Relaxed structures from a DFT study of these cases:
- an As dangling bond (backed by one As, one Ga and one In) with added F near the interface of Al2O3 on As-terminated In0.5Ga0.5As(001)
- an As dangling bond (backed by one As, one Ga and one In) near the interface of Al2O3 on As-terminated In0.5Ga0.5As(001)

They can include metastable forms and reference structures, such as a clean host or a free molecule. Learned potentials proposed many of the starting structures, and made any amorphous part.

A periodic cell (Al58As56FGa24H3In24O81, charge -2), relaxed in r2SCAN:
247
Lattice="11.849 0 0 0 11.7451 0 -0.5169 -0.4714 31.2563" pbc="T T T"
As 0.933 0.741 0.227
As 7.945 2.077 0.235
As 4.135 4.709 0.23
As 8.105 7.724 0.256
As 10.62 4.801 0.395
H 5.24 5.727 0.464
As 0.633 6.477 0.478
As 3.464 9.35 0.638
As 9.585 9.687 0.644
In 11.784 2.738 1.579
In 5.78 8.702 1.568
Ga 2.635 11.455 1.615
Ga 8.509 -0.007 1.742
In 5.715 2.917 1.683
Ga 2.592 5.701 1.902
Ga 8.988 5.914 1.859
In 11.674 8.58 1.885
As 4.097 1.283 3.022
As 10.066 1.361 3.123
As 7.37 4.393 3.123
As 4.16 7.169 3.191
As 7.241 10.158 3.218
As 1.399 4.098 3.309
As 1.373 10.107 3.307
As 10.117 7.259 3.519
Ga 8.669 2.802 4.593
Ga 2.83 2.696 4.686
In 5.689 5.688 4.704
Ga 2.783 8.612 4.689
In 5.637 11.635 4.66
In 11.564 11.585 4.685
In 11.697 5.619 4.797
Ga 8.631 8.72 4.78
As 1.405 1.257 6.135
As 7.305 1.33 6.097
As 4.153 4.163 6.177
As 10.005 4.192 6.173
As 1.436 7.154 6.186
As 7.265 7.193 6.173
As 4.107 10.114 6.155
As 10.019 10.14 6.218
In 11.655 2.732 7.619
Ga 2.774 5.656 7.622
Ga 8.651 5.711 7.622
Ga 2.737 11.54 7.644
Ga 8.647 11.613 7.624
In 5.741 2.728 7.678
In 11.642 8.617 7.651
In 5.691 8.657 7.67
As 4.121 1.245 9.116
As 10.044 1.278 9.081
As 1.392 4.218 9.081
As 7.309 4.25 9.115
As 4.111 7.121 9.087
As 10.019 7.152 9.106
As 1.387 10.084 9.125
As 7.307 10.136 9.101
Ga 8.701 2.763 10.537
Ga 2.752 2.739 10.556
In 5.682 5.686 10.618
In 11.61 5.65 10.574
Ga 2.737 8.552 10.572
Ga 8.66 8.656 10.586
In 5.724 11.549 10.642
In 11.632 11.567 10.594
As 1.364 1.336 12.033
As 7.344 1.351 12.028
As 1.349 7.098 12.034
As 7.277 7.178 12.043
As 4.146 9.979 12.009
As 10.064 4.136 12.054
As 4.109 4.161 12.066
As 10.045 10.107 12.054
Ga 2.75 11.498 13.348
Ga 8.653 5.642 13.416
Ga 8.732 -0.074 13.509
Ga 2.671 5.578 13.52
In 11.623 8.591 13.534
In 5.76 2.754 13.594
In -0.192 2.745 13.669
In 5.692 8.571 13.656
As 4.124 1.142 14.819
As 1.392 10.15 14.835
As 9.953 7.06 14.87
As 7.365 10.228 14.897
As 3.962 7.027 14.972
As 7.343 4.305 15.055
As 10.097 1.272 15.175
As 1.356 4.215 15.2
Ga 8.751 8.714 16.276
Ga 2.678 2.363 16.405
Ga 2.633 8.659 16.398
In 5.583 5.644 16.542
In 5.621 11.48 16.472
Ga 8.715 2.87 16.563
In -0.221 5.957 16.582
In -0.167 11.368 16.633
As 6.558 7.919 17.493
As 4.496 3.325 17.747
As 2.062 0.432 17.781
As 4.585 9.492 17.835
H 8.413 0.297 17.85
As 7.313 1.339 17.887
As 10.542 9.361 17.907
As 0.756 7.94 17.951
F 3.103 6.308 18.078
As 10.037 4.528 18.235
Al 3.097 4.821 18.864
O 9.653 -0.217 19.749
O 1.493 4.704 19.691
Al -0.061 3.765 19.834
O 6.908 5.931 19.829
O 0.036 1.97 19.938
Al 6.949 7.89 19.888
O 4.703 0.396 19.974
Al 4.445 2.077 19.951
Al 8.667 5.737 19.956
Al 1.57 0.997 20.086
O 6.964 9.671 20.126
Al 7.432 1.808 20.423
O 8.79 7.516 20.395
Al 10.427 1.094 20.476
O 9.156 2.37 20.488
O 3.882 5.296 20.458
Al 8.367 10.702 20.493
Al 5.668 10.89 20.603
O 2.769 2.229 20.728
O 5.963 2.846 20.651
Al 5.512 5.817 20.885
O 7.169 0.166 21.052
Al 2.182 5.844 21.051
O 5.521 7.586 21.121
O 1.084 -0.186 21.262
O 2.671 7.526 21.482
O 11.198 3.841 21.579
O 8.781 4.998 21.597
O 0.439 6.363 21.633
Al 9.855 8.273 21.659
O -0.299 8.853 21.905
O 9.156 9.905 21.869
Al 9.348 3.354 21.969
Al 4.174 8.37 22.014
O 4.707 10.133 21.98
O 10.5 0.795 22.267
Al 2.683 3.016 22.351
Al 6.041 3.351 22.41
O 2.045 4.664 22.407
O 6.258 5.162 22.405
Al 1.101 7.813 22.448
Al 0.634 10.369 22.39
O 7.706 2.542 22.466
Al 0.269 4.94 22.622
O 4.38 2.819 22.702
Al 7.939 5.929 22.905
O 9.281 7.205 22.986
O 1.899 9.382 23.103
Al 9.731 10.945 23.181
Al 11.426 1.898 23.318
O 1.272 2.431 23.287
O 10.041 3.001 23.642
Al 4.769 11.053 23.57
O 4.145 7.772 23.733
O 5.854 0.793 23.772
O 11.398 10.797 23.817
O 8.444 0.095 23.965
Al 7.426 1.566 23.973
O 3.493 0.566 24.13
O 1.3 7.208 24.143
O 7.108 7.091 24.241
O 6.241 3.151 24.329
O -0.366 5.125 24.298
O 6.114 10.044 24.342
Al 4.574 2.046 24.406
O 8.348 4.898 24.37
O 9.036 9.5 24.523
Al 8.812 7.776 24.613
Al 2.6 8.559 24.585
O 3.217 3.325 24.827
Al 5.421 7.215 24.797
Al 9.973 4.304 24.86
O 3.755 10.012 24.852
Al 7.692 10.519 24.917
O -0.034 1.506 25.028
Al 6.724 4.658 25.095
Al 1.593 2.494 25.19
O 5.165 5.508 25.286
Al -0.112 -0.199 25.377
Al 0.894 5.929 25.383
Al 3.004 -0.248 25.671
O 7.924 1.681 25.797
Al 3.667 4.65 25.872
O 1.341 10.783 25.94
O 2.57 5.958 26.022
O 9.582 7.025 25.95
Al 5.305 9.894 25.964
O 0.987 3.834 26.221
O 2.418 1.334 26.327
O 4.949 2 26.272
O 5.334 8.135 26.328
O 2.246 8.487 26.346
O 9.879 3.491 26.424
O 10.337 0.069 26.468
Al 9.549 1.697 26.569
O 7.098 10.32 26.567
Al 6.574 2.355 26.726
O 6.849 4.121 26.751
O 0.334 6.681 26.931
O 4.4 11.141 26.884
Al 10.641 7.558 27.206
O 11.161 9.261 27.27
Al 1.146 9.599 27.343
Al 3.522 2.071 27.52
O 3.523 3.892 27.529
Al 2.183 7.034 27.494
Al 1.137 3.715 27.977
Al 10.629 10.843 27.965
Al 5.236 7.663 28.063
Al 7.675 10.075 28.228
O 9.397 1.968 28.35
Al 9.713 3.743 28.268
Al 6.78 4.862 28.345
O 3.862 6.582 28.318
O 6.91 2.064 28.41
O 6.608 6.598 28.412
O 8.343 8.516 28.403
O 0.461 11.156 28.384
O 1.83 2.177 28.633
Al 4.75 11.256 28.639
O 11.366 4.158 28.661
O 8.491 4.945 28.748
O 1.708 5.334 28.741
O 1.775 8.484 28.678
O 9.052 11.15 28.696
O 10.343 6.814 28.816
O 4.717 9.201 28.802
O 4.452 1.373 28.907
Al 3.636 4.937 29.023
O 6.546 11.226 28.999
Al 8.441 6.896 29.066
Al 8.016 0.85 29.177
O 2.975 11.074 29.2
Al 1.549 0.499 29.339
O 5.459 4.137 29.254
Al -0.066 5.792 29.299
Al 3.068 9.31 29.592
Al 5.684 2.382 29.683
H 9.482 9.429 30.47

A periodic cell (Al58As56FGa24H3In24O81, charge -1, net moment 1 μB), relaxed in r2SCAN:
247
Lattice="11.849 0 0 0 11.7451 0 -0.5169 -0.4714 31.2563" pbc="T T T"
As 0.928 0.75 0.223
As 7.931 2.082 0.223
As 4.131 4.718 0.205
As 8.105 7.739 0.257
As 10.636 4.84 0.404
H 5.235 5.745 0.402
As 0.658 6.507 0.49
As 3.462 9.364 0.636
As 9.587 9.702 0.641
In 11.794 2.763 1.568
In 5.783 8.723 1.562
Ga 2.643 11.478 1.607
Ga 8.509 0.014 1.738
In 5.713 2.953 1.678
Ga 2.613 5.72 1.901
Ga 8.995 5.944 1.865
In 11.682 8.615 1.886
As 4.101 1.314 3.017
As 10.071 1.392 3.111
As 7.377 4.422 3.119
As 4.171 7.196 3.189
As 7.243 10.183 3.213
As 1.408 4.124 3.305
As 1.384 10.14 3.307
As 10.126 7.292 3.52
Ga 8.679 2.836 4.586
Ga 2.84 2.73 4.684
In 5.704 5.723 4.701
Ga 2.794 8.646 4.685
In 11.576 11.628 4.675
In 5.646 11.672 4.651
In 11.71 5.652 4.789
Ga 8.64 8.759 4.775
As 1.412 1.3 6.136
As 7.312 1.37 6.092
As 4.16 4.207 6.175
As 10.012 4.234 6.169
As 1.442 7.195 6.182
As 7.273 7.235 6.172
As 4.114 10.157 6.153
As 10.027 10.188 6.21
Ga 8.659 -0.082 7.615
In 11.666 2.783 7.614
Ga 2.784 5.705 7.615
Ga 8.66 5.756 7.615
In 11.651 8.669 7.636
Ga 2.748 11.59 7.641
In 5.753 2.776 7.668
In 5.7 8.704 7.664
As 4.13 1.304 9.116
As 10.051 1.335 9.08
As 1.401 4.273 9.081
As 7.316 4.3 9.114
As 4.113 7.177 9.086
As 10.025 7.21 9.097
As 1.391 10.137 9.12
As 7.319 10.188 9.095
Ga 8.713 2.823 10.534
In 5.743 -0.133 10.625
In 11.645 -0.114 10.583
Ga 2.767 2.807 10.554
In 5.684 5.738 10.605
In 11.621 5.72 10.558
Ga 2.74 8.614 10.563
Ga 8.666 8.71 10.574
As 1.373 1.405 12.026
As 7.357 1.409 12.03
As 10.072 4.218 12.047
As 1.346 7.169 12.04
As 7.277 7.236 12.034
As 4.156 10.048 11.993
As 10.059 10.164 12.047
As 4.11 4.238 12.081
Ga 2.773 -0.167 13.324
Ga 8.644 5.707 13.406
Ga 8.754 -0.022 13.491
Ga 2.666 5.667 13.53
In -0.221 8.666 13.54
In -0.164 2.849 13.645
In 5.782 2.832 13.584
In 5.676 8.621 13.629
As 4.125 1.236 14.805
As 1.423 10.23 14.824
As 9.954 7.12 14.885
As 7.347 10.293 14.869
As 3.958 7.107 14.999
As 10.108 1.377 15.136
As 7.335 4.4 15.057
As 1.374 4.294 15.223
Ga 8.568 8.673 16.238
In 5.595 -0.205 16.421
Ga 2.779 2.499 16.45
Ga 2.672 8.773 16.418
Ga 8.725 2.959 16.525
In -0.011 -0.091 16.557
In 5.495 5.63 16.571
In -0.253 5.972 16.608
As 6.501 7.927 17.526
As 10.651 9.484 17.509
H 8.455 0.32 17.758
As 2.158 0.549 17.835
As 7.341 1.351 17.78
As 4.593 3.374 17.829
As 0.711 8.042 17.913
As 4.607 9.596 17.875
As 10.039 4.53 18.246
F 3.017 6.343 18.188
Al 3.105 4.811 18.897
O 1.492 4.68 19.717
O 9.689 11.422 19.738
Al -0.059 3.738 19.841
O 6.918 5.939 19.84
O -0.012 1.944 19.915
Al 6.943 7.88 19.912
Al 8.674 5.732 19.968
Al 1.552 1.041 20.139
O 6.952 9.658 20.149
O 4.636 0.478 20.221
Al 7.432 1.78 20.219
O 8.814 7.523 20.378
Al 10.416 1.029 20.477
O 9.135 2.311 20.487
O 3.88 5.254 20.515
Al 8.354 10.684 20.507
Al 4.415 2.121 20.593
Al 5.643 10.893 20.597
O 6.095 2.885 20.663
O 2.627 2.277 20.903
Al 5.515 5.794 20.893
O 7.175 0.187 20.971
Al 2.174 5.803 21.084
O 5.507 7.563 21.116
O 1.014 -0.186 21.243
O 2.655 7.504 21.454
O 11.181 3.835 21.56
O 8.778 4.973 21.596
O 0.42 6.351 21.625
Al 9.838 8.252 21.684
O -0.32 8.852 21.88
O 9.12 9.877 21.89
Al 9.351 3.318 21.969
Al 4.157 8.347 22.001
O 4.72 10.091 21.978
O 10.456 0.758 22.281
Al 6.159 3.351 22.428
O 6.267 5.159 22.418
Al 1.091 7.822 22.398
Al 0.615 10.364 22.378
O 4.439 2.722 22.476
O 2.01 4.687 22.492
O 7.783 2.564 22.596
Al 2.659 3.051 22.58
Al 0.219 4.936 22.626
Al 7.939 5.896 22.917
O 9.264 7.175 22.996
O 1.914 9.394 23.046
Al 9.719 10.895 23.201
O 1.192 2.403 23.349
Al 11.372 1.837 23.362
Al 4.785 11.011 23.555
O 5.879 0.764 23.743
O 10.079 3.016 23.652
O 4.119 7.751 23.716
O 11.389 10.755 23.821
O 8.451 0.042 24.005
Al 7.457 1.514 23.991
O 3.515 0.538 24.092
O 1.254 7.278 24.107
O 6.142 3.157 24.305
O -0.393 5.156 24.307
O 7.088 7.054 24.259
Al 4.617 1.981 24.389
O 8.321 4.865 24.381
O 6.12 10.021 24.352
O 9.039 9.448 24.54
O 3.208 3.273 24.628
Al 8.794 7.727 24.635
Al 2.584 8.569 24.556
Al 5.389 7.189 24.785
O 3.755 9.991 24.833
Al 9.959 4.303 24.88
Al 7.699 10.465 24.948
O -0.107 1.434 25.072
Al 6.681 4.649 25.085
Al 1.523 2.418 25.2
O 5.108 5.481 25.253
Al 0.841 6.037 25.324
Al -0.152 -0.276 25.404
Al 3.005 -0.278 25.647
O 7.913 1.683 25.789
Al 3.601 4.598 25.781
O 1.34 10.749 25.928
O 2.505 5.908 25.951
O 9.575 6.968 25.959
Al 5.3 9.862 25.969
O 4.938 1.973 26.241
O 0.982 3.727 26.231
O 2.431 1.306 26.282
O 5.316 8.104 26.314
O 2.245 8.452 26.322
O 9.868 3.468 26.432
O 10.288 0.002 26.484
Al 9.553 1.666 26.563
O 7.09 10.272 26.587
Al 6.558 2.34 26.727
O 6.818 4.106 26.737
O 0.316 6.689 26.907
O 4.394 11.117 26.87
Al 10.613 7.534 27.227
O 11.153 9.234 27.27
Al 1.142 9.562 27.335
O 3.513 3.857 27.445
Al 3.506 2.038 27.507
Al 2.163 6.991 27.465
Al 1.106 3.664 27.972
Al 5.211 7.628 28.046
Al 10.613 10.805 27.99
Al 7.672 10.031 28.25
O 9.387 1.932 28.344
Al 9.693 3.71 28.272
Al 6.757 4.845 28.333
O 3.839 6.537 28.262
O 6.9 2.033 28.401
O 6.591 6.581 28.416
O 8.375 8.476 28.384
O 0.454 11.129 28.374
O 1.842 2.136 28.611
Al 4.742 11.226 28.63
O 11.35 4.11 28.675
O 8.466 4.912 28.749
O 1.69 5.287 28.71
O 1.774 8.448 28.66
O 9.041 11.112 28.728
O 10.341 6.764 28.826
O 4.704 9.166 28.786
O 4.447 1.344 28.885
Al 3.619 4.892 28.964
O 6.535 11.19 29.003
Al 8.436 6.862 29.079
Al 8.005 0.821 29.179
O 5.426 4.102 29.213
O 2.968 11.043 29.183
Al 1.545 0.466 29.335
Al -0.081 5.738 29.333
Al 3.058 9.281 29.582
Al 5.671 2.355 29.673
H 9.493 9.432 30.468

A periodic cell (Al58As56FGa24H3In24O81), relaxed in r2SCAN:
247
Lattice="11.849 0 0 0 11.7451 0 -0.5169 -0.4714 31.2563" pbc="T T T"
As 0.927 0.736 0.23
As 7.935 2.069 0.238
As 4.133 4.708 0.215
As 8.111 7.731 0.265
As 10.644 4.837 0.412
H 5.237 5.737 0.405
As 0.666 6.502 0.498
As 3.468 9.358 0.646
As 9.592 9.694 0.647
In 11.801 2.757 1.567
In 5.792 8.719 1.56
Ga 2.649 11.474 1.609
Ga 8.515 0.006 1.744
In 5.718 2.947 1.682
Ga 2.618 5.715 1.907
Ga 9.001 5.94 1.871
In 11.689 8.611 1.887
As 4.105 1.31 3.02
As 10.077 1.389 3.113
As 7.383 4.416 3.121
As 4.177 7.194 3.19
As 7.248 10.176 3.217
As 1.412 4.117 3.308
As 1.391 10.136 3.308
As 10.133 7.29 3.523
Ga 8.686 2.833 4.581
In 5.652 11.668 4.646
Ga 2.846 2.727 4.681
In 5.711 5.721 4.695
Ga 2.802 8.643 4.68
In 11.584 11.626 4.669
In 11.715 5.648 4.784
Ga 8.647 8.757 4.773
As 1.419 1.298 6.135
As 7.318 1.367 6.089
As 4.166 4.207 6.172
As 10.017 4.232 6.168
As 1.448 7.191 6.178
As 7.28 7.231 6.17
As 4.12 10.157 6.151
As 10.036 10.189 6.207
Ga 8.668 -0.082 7.604
In 11.674 2.783 7.602
Ga 2.79 5.704 7.603
Ga 8.665 5.754 7.606
In 11.659 8.669 7.621
Ga 2.757 11.592 7.632
In 5.761 2.777 7.655
In 5.708 8.704 7.65
As 4.138 1.31 9.111
As 10.057 1.339 9.075
As 1.408 4.272 9.075
As 7.322 4.297 9.11
As 4.118 7.179 9.075
As 10.033 7.211 9.087
As 1.398 10.137 9.111
As 7.329 10.188 9.085
Ga 2.776 2.812 10.541
Ga 8.72 2.825 10.523
In 11.624 5.717 10.537
Ga 2.752 8.621 10.542
In 5.76 -0.124 10.604
In 11.655 -0.111 10.562
In 5.684 5.737 10.584
Ga 8.673 8.709 10.551
As 1.379 1.409 12.016
As 7.371 1.41 12.029
As 10.076 4.225 12.04
As 1.354 7.172 12.02
As 7.281 7.235 12.012
As 4.171 10.058 11.972
As 10.067 10.166 12.032
As 4.114 4.245 12.077
Ga 2.796 -0.155 13.293
Ga 8.64 5.711 13.383
Ga 8.773 -0.023 13.476
Ga 2.661 5.676 13.507
In -0.211 8.665 13.503
In 5.793 2.841 13.565
In -0.162 2.85 13.626
In 5.697 8.635 13.592
As 4.136 1.246 14.79
As 1.417 10.265 14.793
As 9.95 7.125 14.864
As 7.36 10.303 14.866
As 7.344 4.405 15.049
As 3.979 7.111 14.968
As 10.112 1.385 15.139
As 1.381 4.292 15.214
Ga 8.5 8.629 16.225
Ga 2.835 8.885 16.314
In 5.629 -0.164 16.406
Ga 2.809 2.516 16.438
Ga 8.703 2.945 16.522
In 5.497 5.627 16.546
In 0.05 0 16.559
In 11.497 5.843 16.582
As 10.694 9.505 17.387
As 6.484 7.919 17.541
As 0.64 8.097 17.578
H 8.458 0.328 17.786
As 7.343 1.357 17.817
As 4.605 3.413 17.811
As 2.208 0.565 17.854
As 4.635 9.628 17.858
F 2.941 6.364 18.197
As 10.02 4.479 18.284
Al 3.098 4.829 18.891
O 1.493 4.663 19.724
O 9.713 11.382 19.731
O 6.918 5.942 19.843
O -0.002 1.92 19.921
Al -0.046 3.713 19.862
Al 6.943 7.877 19.933
Al 8.67 5.728 19.987
O 4.653 0.46 20.238
Al 1.562 1.025 20.163
O 6.951 9.658 20.153
Al 7.439 1.784 20.275
O 8.82 7.52 20.379
Al 10.429 0.996 20.488
O 9.155 2.289 20.493
O 3.881 5.254 20.508
Al 8.369 10.67 20.517
Al 4.416 2.088 20.659
O 6.08 2.878 20.674
Al 5.67 10.896 20.658
O 2.631 2.256 20.935
Al 5.514 5.789 20.898
O 7.2 0.177 20.998
Al 2.181 5.785 21.099
O 5.505 7.561 21.12
O 1.016 -0.217 21.241
O 2.655 7.492 21.456
O 11.183 3.824 21.568
O 8.774 4.959 21.604
O 0.425 6.335 21.628
Al 9.841 8.237 21.701
O -0.315 8.833 21.882
O 9.124 9.86 21.899
Al 9.36 3.304 21.977
Al 4.153 8.336 22.02
O 4.728 10.079 21.999
O 10.462 0.733 22.288
Al 6.158 3.348 22.443
O 6.265 5.152 22.418
Al 1.094 7.804 22.413
Al 0.617 10.347 22.394
O 4.442 2.705 22.496
O 2.014 4.672 22.504
O 7.777 2.539 22.577
Al 2.659 3.037 22.623
Al 0.222 4.922 22.638
Al 7.935 5.882 22.936
O 9.263 7.159 23.005
O 1.918 9.375 23.056
Al 9.715 10.863 23.227
Al 11.364 1.812 23.382
O 1.181 2.389 23.365
Al 4.785 10.992 23.583
O 5.879 0.748 23.745
O 10.071 2.996 23.658
O 4.119 7.731 23.727
O 11.391 10.735 23.834
O 8.451 0.031 24.013
Al 7.457 1.503 23.997
O 3.516 0.52 24.106
O 1.253 7.256 24.116
O 6.155 3.139 24.309
O -0.395 5.136 24.314
O 7.089 7.043 24.264
Al 4.621 1.959 24.408
O 8.319 4.845 24.39
O 6.123 10.009 24.372
O 9.037 9.439 24.542
O 3.206 3.256 24.631
Al 8.792 7.717 24.646
Al 2.584 8.549 24.574
Al 5.391 7.168 24.798
O 3.755 9.971 24.848
Al 9.958 4.284 24.893
Al 7.7 10.459 24.969
O -0.113 1.412 25.089
Al 6.685 4.625 25.108
Al 1.514 2.398 25.218
O 5.113 5.458 25.26
Al 0.84 6.014 25.338
Al -0.154 -0.3 25.424
Al 3.005 -0.297 25.664
O 7.91 1.664 25.798
Al 3.602 4.58 25.792
O 1.342 10.73 25.94
O 2.507 5.891 25.958
O 9.577 6.955 25.964
Al 5.304 9.842 25.99
O 4.94 1.96 26.25
O 0.98 3.713 26.241
O 2.432 1.29 26.291
O 5.319 8.082 26.325
O 2.243 8.432 26.335
O 9.866 3.448 26.442
O 10.279 -0.022 26.494
Al 9.55 1.645 26.578
O 7.093 10.254 26.605
Al 6.56 2.316 26.748
O 6.82 4.083 26.755
O 0.315 6.67 26.916
O 4.398 11.104 26.88
Al 10.612 7.516 27.237
O 11.152 9.217 27.278
Al 1.141 9.543 27.35
Al 3.503 2.021 27.522
O 3.514 3.839 27.453
Al 2.162 6.971 27.478
Al 1.104 3.648 27.984
Al 10.61 10.784 28.005
Al 5.212 7.608 28.059
Al 9.693 3.691 28.284
O 3.84 6.518 28.271
Al 7.672 10.011 28.27
O 9.386 1.913 28.355
O 6.9 2.011 28.419
Al 6.757 4.826 28.351
O 6.592 6.562 28.429
O 8.379 8.457 28.391
O 0.451 11.112 28.382
O 1.842 2.12 28.619
Al 4.742 11.209 28.644
O 11.349 4.092 28.686
O 1.69 5.27 28.718
O 1.773 8.428 28.672
O 9.041 11.094 28.745
O 8.467 4.893 28.762
O 10.341 6.745 28.835
O 4.703 9.148 28.792
O 4.446 1.327 28.897
Al 3.619 4.874 28.975
O 6.534 11.171 29.02
Al 8.438 6.844 29.09
Al 8.005 0.801 29.197
O 5.424 4.082 29.224
O 2.965 11.025 29.187
Al 1.543 0.449 29.344
Al -0.083 5.72 29.345
Al 3.058 9.263 29.59
Al 5.669 2.336 29.689
H 9.498 9.421 30.474

A periodic cell (Al58As56FGa24H3In24O81, charge -1, net moment 1 μB), relaxed in r2SCAN:
247
Lattice="11.849 0 0 0 11.7451 0 -0.5169 -0.4714 31.2563" pbc="T T T"
As 0.931 0.742 0.232
As 7.941 2.076 0.242
As 4.134 4.711 0.236
As 8.104 7.728 0.261
As 10.625 4.816 0.403
H 5.24 5.731 0.458
As 0.64 6.487 0.486
As 3.466 9.357 0.645
As 9.583 9.692 0.647
In 11.787 2.748 1.575
In 5.784 8.708 1.566
Ga 2.639 11.465 1.616
Ga 8.507 -0.002 1.746
In 5.715 2.927 1.687
Ga 2.595 5.709 1.908
Ga 8.991 5.925 1.865
In 11.677 8.593 1.884
As 4.096 1.295 3.027
As 10.066 1.373 3.121
As 7.372 4.403 3.126
As 4.162 7.181 3.193
As 7.24 10.165 3.222
As 1.398 4.107 3.312
As 1.376 10.119 3.309
As 10.12 7.274 3.522
Ga 8.671 2.815 4.59
Ga 2.831 2.709 4.686
In 5.692 5.701 4.7
Ga 2.785 8.625 4.687
In 5.639 11.648 4.658
In 11.567 11.601 4.677
In 11.698 5.633 4.793
Ga 8.633 8.735 4.778
As 1.406 1.272 6.137
As 7.306 1.345 6.098
As 4.153 4.182 6.178
As 10.005 4.209 6.173
As 1.435 7.17 6.186
As 7.266 7.207 6.174
As 4.107 10.131 6.157
As 10.021 10.161 6.215
Ga 8.651 -0.112 7.617
In 11.657 2.752 7.611
Ga 2.775 5.675 7.615
Ga 8.651 5.728 7.616
In 11.642 8.639 7.638
Ga 2.739 11.559 7.64
In 5.743 2.748 7.669
In 5.691 8.673 7.662
As 4.122 1.27 9.115
As 10.045 1.303 9.082
As 1.392 4.238 9.079
As 7.308 4.269 9.115
As 4.108 7.143 9.086
As 10.018 7.177 9.099
As 1.385 10.104 9.123
As 7.311 10.153 9.094
Ga 2.754 2.767 10.548
Ga 8.702 2.787 10.53
In 11.638 -0.149 10.583
In 5.678 5.707 10.606
In 11.611 5.68 10.554
Ga 2.734 8.575 10.56
Ga 8.657 8.674 10.572
In 5.734 11.576 10.62
As 1.365 1.368 12.032
As 7.349 1.371 12.027
As 10.059 4.179 12.045
As 1.343 7.122 12.035
As 7.269 7.203 12.039
As 4.15 10.01 11.988
As 10.048 10.129 12.043
As 4.105 4.191 12.07
Ga 2.769 11.535 13.32
Ga 8.635 5.666 13.404
Ga 8.744 -0.06 13.488
Ga 2.664 5.609 13.515
In 11.616 8.619 13.52
In -0.188 2.803 13.645
In 5.762 2.78 13.576
In 5.672 8.596 13.631
As 4.134 1.169 14.813
As 1.406 10.185 14.803
As 9.951 7.074 14.876
As 7.341 10.268 14.879
As 3.952 7.056 14.977
As 10.08 1.34 15.145
As 7.341 4.324 15.054
As 1.359 4.247 15.214
Ga 8.572 8.635 16.218
Ga 2.711 2.403 16.401
Ga 2.677 8.739 16.383
In -0.056 -0.161 16.532
In 5.637 -0.213 16.479
In 5.561 5.637 16.52
Ga 8.698 2.895 16.576
In -0.263 5.931 16.607
As 6.51 7.91 17.523
As 10.635 9.426 17.519
As 2.127 0.458 17.799
As 4.51 3.35 17.762
As 4.589 9.539 17.838
H 8.437 0.323 17.878
As 7.328 1.356 17.917
As 0.711 8.008 17.888
F 3.019 6.326 18.082
As 10.035 4.507 18.256
Al 3.087 4.836 18.863
O 1.49 4.692 19.695
O 9.712 11.418 19.744
Al -0.051 3.734 19.843
O 6.925 5.949 19.842
O 0.038 1.936 19.932
Al 6.956 7.889 19.914
O 4.717 0.402 19.982
Al 4.447 2.083 19.983
Al 8.682 5.741 19.969
Al 1.581 0.987 20.108
O 6.967 9.669 20.129
O 3.884 5.302 20.45
O 8.826 7.53 20.375
Al 10.444 1.026 20.475
Al 7.437 1.817 20.479
O 9.181 2.314 20.489
Al 8.374 10.688 20.516
Al 5.675 10.892 20.622
O 2.767 2.223 20.745
O 5.964 2.858 20.656
Al 5.516 5.815 20.889
O 7.186 0.159 21.056
Al 2.187 5.829 21.067
O 5.521 7.585 21.125
O 1.086 -0.212 21.259
O 2.669 7.517 21.479
O 11.202 3.829 21.571
O 8.785 4.98 21.596
O 0.442 6.348 21.635
Al 9.856 8.256 21.688
O -0.301 8.84 21.909
O 9.145 9.881 21.891
Al 9.369 3.333 21.958
Al 4.17 8.364 22.025
O 4.709 10.126 21.984
O 10.507 0.751 22.269
O 7.706 2.52 22.443
Al 2.683 3.001 22.383
Al 6.04 3.349 22.422
O 2.048 4.65 22.416
O 6.261 5.155 22.403
Al 0.633 10.355 22.404
Al 1.102 7.799 22.456
Al 0.269 4.923 22.627
O 4.386 2.8 22.7
Al 7.939 5.902 22.92
O 9.269 7.185 22.994
O 1.902 9.366 23.106
Al 9.727 10.904 23.214
Al 11.42 1.857 23.329
O 1.258 2.412 23.287
O 10.041 2.973 23.634
Al 4.77 11.039 23.581
O 4.144 7.755 23.736
O 5.856 0.78 23.766
O 11.401 10.772 23.836
O 8.443 0.081 23.971
Al 7.428 1.554 23.975
O 3.495 0.55 24.132
O 1.297 7.191 24.145
O 6.253 3.14 24.319
O -0.37 5.105 24.296
O 7.104 7.063 24.253
O 6.114 10.032 24.349
Al 4.575 2.028 24.409
O 8.351 4.87 24.373
O 9.03 9.485 24.528
Al 8.801 7.758 24.627
Al 2.597 8.541 24.596
O 3.208 3.309 24.811
Al 5.414 7.192 24.806
Al 9.976 4.273 24.862
O 3.754 9.995 24.856
Al 7.687 10.51 24.932
O -0.034 1.481 25.037
Al 6.728 4.642 25.108
Al 1.585 2.477 25.196
O 5.161 5.481 25.285
Al -0.112 -0.221 25.398
Al 0.89 5.91 25.388
Al 3.004 -0.264 25.678
O 7.917 1.663 25.802
Al 3.659 4.629 25.871
O 2.569 5.943 26.02
O 9.578 7.009 25.957
Al 5.303 9.874 25.973
O 1.345 10.766 25.951
O 0.983 3.822 26.219
O 2.419 1.321 26.325
O 4.946 1.995 26.268
O 5.331 8.115 26.332
O 9.878 3.465 26.426
O 2.244 8.469 26.353
O 10.328 0.048 26.476
Al 9.539 1.675 26.583
O 7.095 10.301 26.578
Al 6.57 2.337 26.738
O 6.85 4.102 26.76
O 0.331 6.666 26.929
O 4.403 11.131 26.885
Al 10.64 7.541 27.212
O 11.159 9.245 27.273
Al 1.144 9.582 27.353
Al 3.514 2.056 27.526
O 3.515 3.876 27.527
Al 2.178 7.014 27.499
Al 1.133 3.703 27.978
Al 10.622 10.823 27.977
Al 5.232 7.646 28.069
Al 7.67 10.057 28.241
Al 9.709 3.727 28.274
O 3.858 6.565 28.32
O 6.904 2.044 28.418
O 9.39 1.953 28.359
Al 6.777 4.847 28.354
O 6.606 6.583 28.419
O 8.345 8.501 28.406
O 0.454 11.141 28.39
O 1.827 2.163 28.63
Al 4.746 11.24 28.644
O 11.363 4.141 28.665
O 1.703 5.32 28.742
O 1.771 8.466 28.685
O 9.047 11.135 28.706
O 8.489 4.929 28.754
O 10.342 6.797 28.821
O 4.713 9.187 28.802
O 4.448 1.358 28.909
Al 3.633 4.921 29.025
O 6.542 11.21 29.009
Al 8.441 6.881 29.072
Al 8.009 0.833 29.19
O 2.969 11.058 29.195
Al 1.544 0.486 29.341
O 5.452 4.12 29.254
Al -0.072 5.773 29.313
Al 3.065 9.296 29.595
Al 5.678 2.367 29.69
H 9.48 9.432 30.472
